Relaxed structures from a DFT study of the aqueous equilibrium [Sr(H2O)9]²⁺ + C2H6O7P2²⁻ ⇌ [Sr(C2H6O7P2)(H2O)5] + 4 H2O; ligand, in any protonation state: 1-hydroxyethane-1,1-diphosphonate

They can include metastable forms and fragments. Learned potentials proposed many of the starting structures.

A dissolved species (2 C, 16 H, 12 O, 2 P and 1 Sr atoms, singlet), relaxed in B3LYP-D4 in a continuum of water:
33
pbc="F F F"
Sr 0.802 -0.885 -1.184
O 0.349 -1.028 1.273
P -1.007 -0.728 1.862
O -0.869 -1.056 3.442
O -2.196 -1.458 1.294
C -1.303 1.099 1.823
C -0.115 1.845 2.434
O -2.471 1.356 2.623
P -1.666 1.633 0.066
O -1.179 0.604 -0.914
O -3.109 2.042 0.053
O -0.702 2.909 -0.227
H 0.801 1.675 1.855
H 0.053 1.502 3.466
H -0.321 2.925 2.456
O 1.764 1.534 -0.827
O 1.556 -3.155 -2.189
O 3.35 -1.123 -0.776
O 0.586 -0.28 -3.68
O -1.313 -2.457 -1.096
H -1.717 -1.046 3.917
H -3.196 1.578 2.008
H -0.91 3.711 0.282
H 2.426 1.959 -1.393
H 1.074 2.209 -0.673
H 2.413 -3.316 -2.615
H 0.951 -3.802 -2.584
H 3.869 -0.483 -0.264
H 3.814 -1.968 -0.67
H 0.239 0.553 -4.034
H 0.983 -0.737 -4.438
H -1.745 -2.194 -0.243
H -1.213 -3.419 -1.048

A dissolved species (2 C, 18 H, 13 O, 2 P and 1 Sr atoms, singlet), relaxed in B3LYP-D4 in a continuum of water:
36
pbc="F F F"
Sr -1.41 -0.765 0.158
O -0.745 1.722 0.086
P 0.566 2.463 0.082
O 0.806 2.92 1.618
O 0.719 3.629 -0.843
C 1.943 1.253 -0.22
C 3.283 1.971 -0.396
O 1.571 0.591 -1.447
P 2.061 -0.019 1.139
O 0.69 -0.524 1.495
O 2.974 0.449 2.224
O 2.734 -1.275 0.332
H 3.523 2.588 0.481
H 4.095 1.239 -0.533
H 3.242 2.619 -1.283
O -3.313 1.075 -0.497
O -0.929 -0.132 -2.377
O -3.13 -2.276 -1.088
O 0.347 -2.577 -0.727
O -1.687 -2.87 1.727
O -2.74 -0.07 2.302
H 1.255 -2.3 -0.497
H -2.565 1.706 -0.451
H -2.546 -3.143 2.084
H -0.019 0.206 -2.218
H -3.803 -1.959 -1.709
H -2.393 -0.252 3.189
H 2.176 -0.155 -1.596
H 1.53 3.56 1.727
H -3.618 1.11 -1.416
H 3.697 -1.214 0.212
H -3.113 0.824 2.358
H -1.249 -3.697 1.473
H 0.381 -2.785 -1.673
H -3.511 -3.072 -0.685
H -0.824 -0.839 -3.031

A dissolved species (2 C, 14 H, 11 O, 2 P and 1 Sr atoms, singlet), relaxed in B3LYP-D4 in a continuum of water:
30
pbc="F F F"
Sr -1.027 0.854 -1.067
O -0.54 1.279 1.443
P 0.916 0.912 1.609
O 1.772 1.672 2.565
O 1.444 1.067 0.071
C 1.011 -0.915 1.947
C 2.393 -1.324 2.446
O 0.066 -1.194 2.997
P 0.524 -1.919 0.461
O 1.629 -1.987 -0.554
O -0.817 -1.41 -0.018
O 0.362 -3.413 1.052
H 2.434 -2.409 2.622
H 3.165 -1.061 1.71
H 2.619 -0.805 3.388
O 0.772 -0.314 -2.562
O -0.297 3.035 -2.19
O -2.616 0.039 -2.903
O -3.25 1.94 -0.414
H 2.375 0.847 -0.101
H -0.801 -0.836 2.744
H -0.367 -3.509 1.687
H 0.54 -0.79 -3.372
H 1.173 -0.991 -1.959
H -0.799 3.864 -2.226
H 0.63 3.291 -2.319
H -2.381 -0.617 -3.577
H -3.585 0.021 -2.855
H -3.381 2.466 0.39
H -3.964 2.206 -1.014

A dissolved species (2 C, 12 H, 10 O, 2 P and 1 Sr atoms, singlet), relaxed in B3LYP-D4 in a continuum of water:
27
pbc="F F F"
Sr -0.467 0.785 1.558
O -0.546 1.771 -0.714
P 0.152 1.123 -1.896
O -0.861 0.973 -3.136
O 1.404 1.775 -2.391
C 0.474 -0.639 -1.367
C 1.323 -1.396 -2.382
O 1.137 -0.564 -0.079
P -1.148 -1.484 -1.029
O -1.595 -1.064 0.35
O -0.841 -3.065 -1.031
O -2.055 -1.229 -2.199
H 0.795 -1.481 -3.342
H 2.269 -0.861 -2.555
H 1.549 -2.408 -2.015
O 1.168 2.673 2.046
O -2.593 1.513 2.726
O 0.684 -0.682 3.29
H 1.655 2.879 2.859
H 1.331 -1.374 3.078
H -3.493 1.201 2.537
H -1.51 0.237 -2.959
H 1.432 3.353 1.405
H 2.065 -0.304 -0.206
H 0.782 -0.52 4.242
H -2.69 2.176 3.428
H -0.421 -3.389 -0.216

A dissolved species (2 C, 18 H, 13 O, 2 P and 1 Sr atoms, singlet), relaxed in B3LYP-D4 in a continuum of water:
36
pbc="F F F"
Sr -0.57 -1.218 0.909
O 1.75 0.023 0.704
P 1.672 1.509 0.425
O 3.088 2.116 0.005
O 1.116 2.349 1.544
C 0.619 1.676 -1.104
C 0.163 3.124 -1.29
O -0.505 0.817 -0.828
P 1.545 1.065 -2.607
O 2.92 1.684 -2.56
O 0.805 1.747 -3.873
O 1.431 -0.428 -2.726
H -0.329 3.484 -0.376
H -0.548 3.191 -2.127
H 1.017 3.779 -1.511
O -2.773 -1.222 -0.455
O 1.265 -1.612 2.8
O -0.975 0.892 2.437
O 0.531 -2.33 -1.129
O -0.812 -3.813 1.108
O -2.416 -1.754 2.681
H -2.752 -2.639 2.89
H -1.809 1.377 2.357
H -1.05 -4.267 1.931
H 1.148 -1.307 3.712
H -3.55 -1.754 -0.227
H 0.076 -2.984 -1.677
H -2.474 -1.258 3.513
H 0.008 1.271 -4.162
H 1.783 -0.912 2.349
H -1.241 1.031 -1.424
H 3.253 1.979 -0.98
H -2.806 -1.123 -1.419
H -0.184 -4.405 0.666
H -0.265 1.544 2.2
H 0.871 -1.635 -1.756

A dissolved species (2 C, 20 H, 14 O, 2 P and 1 Sr atoms, singlet), relaxed in B3LYP-D4 in a continuum of water:
39
pbc="F F F"
Sr 0.36 -1.13 -0.754
O -1.541 3.899 0.926
P -1.925 2.335 0.954
O -2.064 1.803 -0.459
O -3.128 2.164 1.831
C -0.43 1.541 1.746
C -0.442 1.777 3.258
O -0.454 0.131 1.452
P 1.185 2.141 1.054
O 1.27 1.423 -0.4
O 2.307 1.524 1.835
O 1.105 3.633 0.887
H -1.359 1.353 3.694
H 0.429 1.299 3.726
H -0.421 2.852 3.487
O -0.611 -2.901 0.939
O -0.48 0.901 -2.391
O -0.62 -2.593 -2.692
O 2.23 -0.695 -2.547
O -2.328 -0.92 -0.644
O 2.38 -1.099 0.975
O 1.824 -3.333 -1.026
H -2.408 0.062 -0.556
H -1.579 -2.958 0.961
H 2.125 0.025 -3.189
H 2.36 -3.613 -0.269
H 2.473 -0.191 1.355
H -1.147 1.338 -1.802
H -0.054 -2.947 -3.396
H 1.403 -4.146 -1.345
H -1.121 -0.311 2.002
H 2.626 -1.424 -3.048
H -0.305 -3.821 0.931
H -0.91 0.787 -3.251
H 0.813 1.875 -1.132
H -0.556 4.024 0.819
H 3.262 -1.333 0.651
H -1.439 -2.329 -3.139
H -2.83 -1.143 -1.442

A dissolved species (2 C, 18 H, 13 O, 2 P and 1 Sr atoms, singlet), relaxed in B3LYP-D4 in a continuum of water:
36
pbc="F F F"
Sr -0.908 -0.536 1.162
O -0.142 1.84 0.523
P -0.046 2.175 -0.948
O -1.36 2.238 -1.685
O 0.73 3.547 -1.208
C 1.052 0.867 -1.697
C 0.93 0.859 -3.221
O 0.529 -0.353 -1.137
P 2.827 1.119 -1.17
O 3.718 0.34 -2.274
O 3.072 0.498 0.176
O 3.144 2.582 -1.358
H 1.332 1.787 -3.653
H -0.125 0.765 -3.513
H 1.493 0.013 -3.642
O 1.526 -0.612 1.998
O -0.73 -2.84 -0.042
O -0.688 -2.236 3.179
O -1.618 1.021 3.124
O -2.753 0.242 -0.547
O -3.26 -1.519 1.844
H -1.129 -3.649 0.312
H -1.87 0.714 4.008
H -4.02 -1.473 1.244
H -2.356 0.983 -1.077
H -1.442 -2.464 3.744
H 2.133 -0.212 1.316
H -3.103 -0.386 -1.196
H 3.787 -0.616 -2.116
H 0.902 -1.119 -1.602
H -3.403 -2.321 2.37
H -0.783 -2.932 -1.006
H 1.944 -1.444 2.265
H 0.059 -2.139 3.789
H -1.167 1.867 3.266
H 1.725 3.394 -1.228

A dissolved species (2 C, 16 H, 12 O, 2 P and 1 Sr atoms, singlet), relaxed in B3LYP-D4 in a continuum of water:
33
pbc="F F F"
Sr 1.285 -0.407 0.023
O -3.38 -1.151 1.176
P -1.974 -0.378 1.294
O -1.972 0.459 2.541
O -0.821 -1.343 1.134
C -1.944 0.719 -0.206
C -3.115 1.694 -0.248
O -0.679 1.42 -0.169
P -1.859 -0.382 -1.696
O -0.419 -0.787 -1.88
O -2.316 0.528 -2.951
O -2.922 -1.431 -1.533
H -3.002 2.385 -1.096
H -3.153 2.28 0.684
H -4.068 1.159 -0.357
O 2.431 1.887 -0.487
O 2.784 -0.86 -2.069
O 3.608 -0.67 1.2
O 0.929 0.895 2.367
O 1.639 -2.98 0.193
H -3.468 -1.495 0.251
H -0.712 2.105 0.519
H -1.617 1.119 -3.279
H 2.314 2.644 0.108
H 3.347 1.952 -0.798
H 3.738 -1.025 -2.011
H 2.474 -1.43 -2.79
H 3.833 -1.444 1.738
H 4.045 0.076 1.639
H 1.432 0.6 3.14
H -0.013 0.822 2.631
H 1.088 -3.513 0.787
H 2.488 -3.447 0.147

A dissolved species (2 C, 18 H, 13 O, 2 P and 1 Sr atoms, singlet), relaxed in B3LYP-D4 in a continuum of water:
36
pbc="F F F"
Sr 0.35 -1.273 -0.84
O -1.353 3.704 0.715
P -1.79 2.156 0.781
O -1.889 1.575 -0.617
O -3.029 2.054 1.617
C -0.351 1.34 1.652
C -0.405 1.617 3.156
O -0.411 -0.078 1.393
P 1.299 1.874 0.996
O 1.348 1.191 -0.485
O 2.379 1.179 1.769
O 1.294 3.37 0.857
H -1.344 1.224 3.573
H 0.44 1.132 3.665
H -0.367 2.697 3.357
O -0.002 -3.466 0.471
O -0.386 0.581 -2.597
O -0.446 -2.882 -2.715
O 2.415 -1.645 -2.34
O -2.286 -1.134 -0.702
O 2.369 -1.417 0.856
H -2.357 -0.148 -0.657
H -0.792 -4.021 0.384
H 2.382 -1.702 -3.307
H 2.505 -0.523 1.256
H -1.003 1.084 -2.007
H -1.306 -2.766 -3.149
H -1.131 -0.478 1.908
H 3.282 -1.261 -2.137
H 0.287 -3.576 1.39
H -0.899 0.358 -3.387
H 1.005 1.756 -1.199
H -0.362 3.804 0.67
H 3.242 -1.694 0.539
H 0.138 -3.234 -3.405
H -2.825 -1.396 -1.463

A dissolved species with 12 outer waters (2 C, 40 H, 24 O, 2 P and 1 Sr atoms, singlet), relaxed in B3LYP-D4 in a continuum of water:
69
pbc="F F F"
Sr 0.25 -0.062 -0.344
O -4.383 -1.455 -0.513
P -3.365 -0.505 0.272
O -4.046 -0.016 1.525
O -2.029 -1.195 0.497
C -3.029 0.902 -0.892
C -4.231 1.84 -0.999
O -1.867 1.592 -0.398
P -2.553 0.213 -2.55
O -1.147 -0.339 -2.426
O -2.553 1.448 -3.549
O -3.644 -0.743 -2.958
H -3.995 2.679 -1.668
H -4.489 2.24 -0.009
H -5.109 1.31 -1.396
O 0.924 2.404 -1.096
O 2.343 -0.414 -2.058
O 2.748 0.51 0.523
O 0.178 0.672 2.2
O 1.06 -2.477 0.141
H -4.227 -1.395 -1.502
H -2.074 1.983 0.487
H -1.685 1.979 -3.55
H 0.746 2.928 -0.273
H 1.868 2.532 -1.273
H 2.884 0.056 -1.393
H 2.666 -1.343 -2.024
H 3.309 -0.14 1.002
H 2.973 1.384 0.905
H 1.075 0.628 2.565
H -0.339 -0.017 2.692
H 1.357 -2.576 1.08
H 1.817 -2.761 -0.421
O 3.14 -3.017 -1.582
H 3.099 -3.766 -2.195
H 3.99 -3.107 -1.09
O 0.803 0.219 -4.296
H 1.538 0.081 -3.662
H 0.027 -0.071 -3.763
O 0.56 3.469 1.399
H 1.525 3.436 1.583
H 0.223 2.645 1.797
O -2.571 2.224 2.203
H -3.168 1.441 2.145
H -1.782 1.89 2.66
O 1.912 -2.495 2.742
H 2.79 -2.096 2.536
H 1.395 -1.774 3.133
O -6.651 0.802 1.551
H -7.103 0.188 2.148
H -5.714 0.489 1.533
O 4.264 -1.394 1.851
H 4.73 -1.999 1.226
H 4.941 -1.079 2.469
O -1.391 -3.766 -0.303
H -1.826 -2.919 -0.061
H -0.448 -3.521 -0.193
O 5.401 -3.087 -0.01
H 6.213 -2.753 -0.424
H 5.639 -3.963 0.337
O -1.374 -1.352 3.134
H -1.671 -1.438 2.194
H -0.892 -2.17 3.327
O 3.309 3.035 1.643
H 3.875 3.616 1.11
H 3.719 3.025 2.523
O -0.256 2.69 -3.603
H 0.243 1.928 -3.984
H 0.077 2.725 -2.676

A dissolved species with 12 outer waters (2 C, 44 H, 26 O, 2 P and 1 Sr atoms, singlet), relaxed in B3LYP-D4 in a continuum of water:
75
pbc="F F F"
Sr -0.238 -0.164 -0.555
O -2.642 4.098 0.156
P -2.775 2.52 0.427
O -2.399 1.728 -0.812
O -4.151 2.255 0.975
C -1.477 2.181 1.717
C -1.968 2.614 3.101
O -1.241 0.767 1.65
P 0.104 3.054 1.319
O 0.449 2.409 -0.109
O 1.187 2.644 2.292
O -0.191 4.528 1.168
H -2.845 2.017 3.386
H -1.183 2.47 3.856
H -2.253 3.675 3.098
O -0.127 -2.552 0.591
O -0.512 1.326 -2.735
O -0.699 -1.996 -2.532
O 2.019 -1.028 -1.701
O -2.792 -0.942 -0.484
O 1.837 0.145 1.182
O 2.4 -3.232 -0.152
H -3.018 -0.024 -0.749
H -0.855 -3.127 0.309
H 1.979 -1.201 -2.653
H 2.757 -2.911 0.716
H 1.665 0.96 1.707
H -1.267 1.774 -2.295
H -0.048 -2.711 -2.599
H 2.815 -4.089 -0.331
H -0.98 0.398 2.544
H 2.227 -1.898 -1.279
H 0.699 -2.987 0.265
H -0.877 0.841 -3.51
H 1.393 2.614 -0.451
H -1.747 4.458 0.421
H 2.623 0.37 0.632
H -1.582 -2.435 -2.507
H -3.116 -1.539 -1.194
O 0.484 -2.776 3.283
H 0.168 -2.782 2.347
H 0.109 -3.569 3.694
O 2.994 -2.065 2.238
H 2.554 -1.224 1.952
H 2.314 -2.493 2.799
O -3.904 -1.319 -4.794
H -2.983 -0.975 -4.894
H -4.067 -1.844 -5.592
O 1.283 1.557 4.752
H 2.197 1.251 4.856
H 1.26 2.005 3.868
O 2.791 2.886 -1.064
H 3.338 2.102 -0.842
H 2.559 2.785 -2.021
O -4.564 -0.399 1.698
H -3.979 -0.794 1.021
H -4.475 0.564 1.509
O 5.452 -1.265 1.123
H 4.705 -1.678 1.606
H 5.889 -1.998 0.664
O 1.776 2.595 -3.576
H 2.225 1.941 -4.133
H 0.932 2.16 -3.299
O -1.291 -0.439 -4.695
H -0.713 -0.514 -5.469
H -0.956 -1.098 -4.037
O 4.028 0.453 -0.523
H 3.474 -0.125 -1.094
H 4.61 -0.151 -0.003
O -3.335 -2.706 -2.529
H -3.777 -3.564 -2.452
H -3.648 -2.295 -3.377
O -0.583 -0.309 3.981
H -0.177 -1.189 3.809
H 0.14 0.266 4.328
